Relaxed surfaces of HoCrO3 (Pnma)

Miller indices refer to the conventional cell with roughly a = 5.5 Å, b = 7.5 Å, c = 5.2 Å. A slab's termination, or an adsorbate's site, needn't be the most stable one. Unless it was free, the lattice is the bulk crystal's, which may come from another functional.

A (121) slab (16 Cr, 16 Ho and 48 O atoms), relaxed in r2SCAN+U:
80
Lattice="7.5925 0 0 -0.4408 10.6737 0 0 0 25.626" pbc="T T F"
O 7.007 8.966 7.797
O 3.704 1.776 7.896
O -0.136 3.438 7.922
O 3.891 7.071 7.958
O 1.948 5.126 8.265
Ho 1.922 2.834 8.634
Ho 5.576 2.733 8.734
Cr 0.113 5.106 8.831
Cr -0.231 10.437 8.799
Cr 4 0.143 8.856
O 5.948 0.553 8.913
Cr 3.726 5.442 8.896
O 1.744 10.09 8.858
Ho 5.731 7.765 8.972
Ho 2.094 7.91 8.97
O 5.719 5.248 9.198
O 0.223 6.928 9.69
O 4.11 9.078 9.847
O 0.79 1.472 9.938
O 3.539 3.697 9.912
O 3.177 6.437 10.402
O 0.519 4.263 10.484
O 7.103 9.573 10.488
O 3.78 0.908 10.578
O 5.922 2.623 10.906
Ho 5.825 0.158 11.242
Ho 1.87 0.061 11.318
O 5.687 7.316 11.407
Cr -0.016 7.893 11.435
O 1.884 8.515 11.448
Cr 0.236 2.584 11.482
Cr 4.032 2.634 11.505
Ho 6.158 5.127 11.54
Cr 3.812 7.958 11.474
Ho 2.221 5.019 11.777
O 2.133 2.626 12.087
O 7.513 0.939 12.52
O 4.288 4.351 12.455
O 0.507 6.292 12.49
O 4.357 9.444 12.632
O 7.252 3.738 12.994
O 4.537 1.57 13.106
O 3.51 6.89 13.136
O -0.271 8.832 13.171
O 1.884 10.557 13.539
Ho 1.796 8.163 13.849
Ho 5.451 8.055 14.086
Cr -0.015 10.548 14.121
Cr 3.781 10.598 14.144
O 2.132 4.667 14.178
Cr 0.205 5.224 14.152
Cr 4.032 5.289 14.191
O 5.923 5.867 14.218
Ho 2.587 2.447 14.308
Ho 6.225 2.35 14.384
O 5.687 10.56 14.72
O 0.677 1.6 15.048
O 4.506 3.609 15.138
O 3.498 8.919 15.142
O 0.84 6.745 15.224
O 3.668 1.037 15.688
O 0.478 9.486 15.714
O -0.093 4.105 15.779
O 3.794 6.254 15.936
O 5.89 7.935 16.428
O 6.102 1.956 16.713
Ho 1.922 5.273 16.656
Ho 5.878 5.417 16.654
Cr 0.291 7.74 16.73
Cr 0.457 2.366 16.77
Cr 4.247 2.745 16.827
O 2.273 3.092 16.768
Cr 3.903 8.076 16.795
Ho 6.033 10.449 16.892
Ho 2.095 10.348 16.992
O 2.069 8.056 17.361
O 0.754 0.733 17.73
O 0.126 6.112 17.668
O 4.152 9.745 17.704
O 4.602 4.217 17.829

A (100) slab (8 Cr, 8 Ho and 24 O atoms), relaxed in r2SCAN+U:
40
Lattice="5.2105 0 0 0 7.5151 0 0 0 25.8025" pbc="T T F"
O 0.828 3.909 7.888
O 0.828 7.363 7.888
Ho 0.119 1.879 8.541
O 3.104 5.636 8.497
Cr 2.479 3.853 8.823
Cr 2.479 7.42 8.823
O 2.224 1.879 8.893
Ho 0.022 5.636 9.004
O 4.182 0.416 9.868
O 4.182 3.341 9.868
O 1.661 4.162 10.492
O 1.661 7.11 10.492
Ho 2.786 1.879 11.126
O 4.657 5.636 11.266
Cr 0.015 3.777 11.502
Cr 0.015 7.496 11.502
O 0.598 1.879 11.65
Ho 2.553 5.636 11.952
O 3.645 0.418 12.622
O 3.645 3.339 12.622
O 1.039 4.176 13.18
O 1.039 7.097 13.18
Ho 5.158 1.879 13.851
O 3.203 5.636 14.153
Cr 2.62 0.019 14.3
Cr 2.62 3.738 14.3
O 2.052 1.879 14.536
Ho 0.181 5.636 14.677
O 4.266 0.404 15.31
O 4.266 3.353 15.31
O 1.577 4.174 15.934
O 1.577 7.098 15.934
Ho 2.627 1.879 16.799
O 4.829 5.636 16.909
Cr 5.084 0.095 16.979
Cr 5.084 3.662 16.979
O 0.498 1.879 17.305
Ho 2.724 5.636 17.262
O 3.434 0.152 17.915
O 3.434 3.605 17.915

A (001) slab (8 Cr, 8 Ho and 24 O atoms), relaxed in r2SCAN+U:
40
Lattice="5.5223 0 0 0 7.5151 0 0 0 25.1576" pbc="T T F"
O 3.666 3.937 7.853
O 3.666 7.336 7.853
O 5.337 1.879 8.245
Ho 2.573 5.636 8.618
Cr 5.367 0.037 8.713
Ho 3.12 1.879 8.685
Cr 5.367 3.72 8.714
O 0.276 5.636 9
O 1.641 0.412 9.692
O 1.641 3.345 9.692
O 4.488 0.372 10.356
O 4.488 3.385 10.356
O 3.031 5.636 10.7
Ho 0.447 1.879 11.14
Cr 2.778 3.76 11.288
Ho 5.216 5.636 11.321
Cr 2.778 7.513 11.288
O 2.591 1.879 11.863
O 1.136 4.211 12.29
O 1.136 7.061 12.29
O 3.897 4.211 12.867
O 3.897 7.061 12.867
O 5.352 1.879 13.294
Ho 2.455 5.636 13.837
Cr 0.016 3.76 13.87
Cr 0.016 7.513 13.87
Ho 3.208 1.879 14.018
O 0.27 5.636 14.458
O 1.727 0.372 14.802
O 1.727 3.385 14.802
O 4.402 0.412 15.466
O 4.402 3.345 15.466
O 3.038 5.636 16.157
Cr 2.606 0.037 16.444
Cr 2.606 3.72 16.444
Ho 0.359 1.879 16.472
Ho 5.334 5.636 16.54
O 2.576 1.879 16.912
O 0.905 3.937 17.305
O 0.905 7.336 17.305

A (301) slab (24 Cr, 24 Ho and 72 O atoms), relaxed in r2SCAN+U with the first 53 atoms held:
120
Lattice="7.5151 0 0 0 16.5783 0 0 0 26.2988" pbc="T T F"
Ho 1.879 12.059 11.141
O 0.422 0.036 11.188
O 3.336 0.036 11.188
Ho 1.879 3.961 11.209
O 1.879 14.266 11.292
O 4.179 2.686 11.507
O 7.093 2.686 11.507
O 5.636 5.837 11.686
Cr 0 6.45 11.681
Cr 3.758 6.45 11.681
O 1.879 7.062 11.675
Cr 0 14.739 11.681
Cr 3.758 14.739 11.681
O 0.422 10.213 11.855
O 3.336 10.213 11.855
O 5.636 15.212 12.07
Ho 5.636 0.84 12.22
Ho 5.636 8.939 12.152
O 4.179 12.863 12.173
O 7.093 12.863 12.173
Ho 1.879 0.393 12.877
O 0.422 4.949 12.923
O 3.336 4.949 12.923
Ho 1.879 8.874 12.944
O 1.879 2.6 13.027
O 4.179 7.599 13.242
O 7.093 7.599 13.242
Cr 0 3.073 13.416
Cr 3.758 3.073 13.416
O 5.636 10.75 13.422
Cr 0 11.363 13.416
Cr 3.758 11.363 13.416
O 1.879 11.975 13.411
O 0.422 15.126 13.59
O 3.336 15.126 13.59
O 5.636 3.546 13.805
O 4.179 1.198 13.909
O 7.093 1.198 13.909
Ho 5.636 13.851 13.888
Ho 5.636 5.753 13.956
Ho 1.879 5.306 14.613
O 0.422 9.862 14.659
O 3.336 9.862 14.659
Ho 1.879 13.787 14.68
O 1.879 7.513 14.763
O 4.179 12.512 14.978
O 7.093 12.512 14.978
O 1.879 0.31 15.146
Cr 0 7.986 15.152
Cr 3.758 7.986 15.152
O 5.636 15.663 15.157
Cr 0 16.276 15.152
Cr 3.758 16.276 15.152
O 1.879 4.473 7.73
Ho 1.879 2.267 7.926
O 0.145 6.875 7.996
O 3.613 6.875 7.996
Cr 0.091 4.97 8.307
Cr 3.667 4.971 8.307
O 0.419 0.375 8.403
O 3.338 0.375 8.403
O 5.637 5.232 8.558
O 3.95 3.04 8.709
O 7.323 3.04 8.709
Ho 5.637 7.334 8.854
Ho 5.636 15.795 8.854
Ho 1.879 7.271 9.297
Ho 1.879 15.678 9.512
O 1.879 9.418 9.565
O 0.212 11.75 9.672
O 3.546 11.75 9.672
O 4.219 14.483 9.773
O 7.054 14.483 9.773
Cr 0.008 1.53 9.931
Cr 3.75 1.53 9.931
O 5.636 0.993 9.981
Cr 0.063 9.954 10.013
Cr 3.695 9.954 10.013
O 1.879 2.08 10.051
O 0.404 5.256 10.167
O 3.353 5.257 10.167
O 5.636 10.25 10.223
Ho 5.636 3.936 10.326
Ho 5.636 12.556 10.312
O 4.21 7.975 10.526
O 7.063 7.975 10.526
O 0.406 3.42 15.421
O 3.351 3.42 15.421
O 4.131 6.096 15.617
O 7.141 6.096 15.617
O 5.636 8.425 15.619
Ho 5.636 2.21 15.662
Ho 5.636 10.641 15.664
Ho 1.878 1.993 16.291
Ho 1.879 10.323 16.336
O 0.245 14.787 16.428
O 3.513 14.787 16.428
O 1.879 12.526 16.557
O 4.13 0.877 16.72
O 7.144 0.877 16.72
Cr 3.829 12.967 16.803
Cr 7.444 12.967 16.803
Cr 3.847 4.744 16.897
Cr 7.425 4.744 16.897
O 1.879 5.036 16.93
O 5.636 4.068 16.964
O 0.431 8.402 17.061
O 3.326 8.402 17.062
Ho 5.636 15.658 17.23
O 4.018 11.015 17.27
O 7.255 11.015 17.27
O 5.636 13.45 17.404
Ho 5.636 7.089 17.507
Ho 1.879 6.887 18.011
O 3.908 6.015 18.349
O 7.364 6.015 18.348
Cr 3.798 9.599 18.416
Cr 7.475 9.599 18.416
O 5.636 9.019 18.67
O 1.879 9.703 18.79
